Relaxed crystal structures

RbLi6(BO3)2F (Pnma), relaxed in r2SCAN:
{"group": "Pnma", "cell": {"a": 8.425, "b": 15.976, "c": 5.08}, "sites": [["Rb", "4c", 0.1247, 0.25, 0.1127], ["Li", "8d", 0.073, 0.0579, 0.8635], ["Li", "8d", 0.2001, 0.0373, 0.2981], ["Li", "8d", 0.2134, 0.6391, 0.1176], ["B", "8d", 0.0703, 0.587, 0.5946], ["O", "8d", 0.0711, 0.1056, 0.5229], ["O", "8d", 0.0775, 0.5713, 0.8641], ["O", "8d", 0.2096, 0.5772, 0.4517], ["F", "4c", 0.3173, 0.25, 0.5908]]}

Rb2SnSi3O9 (P63/m), relaxed in r2SCAN:
{"group": "P6_3/m", "cell": {"a": 7.003, "c": 10.079}, "sites": [["Sn", "2b", 0, 0, 0], ["Rb", "4f", "1/3", "2/3", 0.0596], ["Si", "6h", 0.3834, 0.2464, 0.25], ["O", "6h", 0.496, 0.0887, 0.25], ["O", "12i", 0.2554, 0.223, 0.1141]]}

Rb(As4O6)(BF4) (F-43m), relaxed in r2SCAN:
{"group": "F-43m", "cell": {"a": 10.408}, "sites": [["Rb", "4b", 0.5, 0.5, 0.5], ["B", "4d", 0.75, 0.75, 0.75], ["F", "16e", 0.6721, 0.6721, 0.6721], ["As", "16e", 0.1083, 0.1083, 0.1083], ["O", "24f", 0.1857, 0, 0]]}

Rb2HfO2F2 (I4/mmm), relaxed in r2SCAN:
{"group": "I4/mmm", "cell": {"a": 4.135, "c": 14.21}, "sites": [["Hf", "2a", 0, 0, 0], ["O", "4c", 0, 0.5, 0], ["F", "4e", 0, 0, 0.1485], ["Rb", "4e", 0, 0, 0.3533]]}

Rb2MgHfO2F4 (P4/mmm), relaxed in r2SCAN:
{"group": "P4/mmm", "cell": {"a": 4.106, "c": 8.357}, "sites": [["Hf", "1a", 0, 0, 0], ["Mg", "1b", 0, 0, 0.5], ["O", "2f", 0, 0.5, 0], ["F", "2e", 0, 0.5, 0.5], ["F", "2g", 0, 0, 0.2571], ["Rb", "2h", 0.5, 0.5, 0.2528]]}
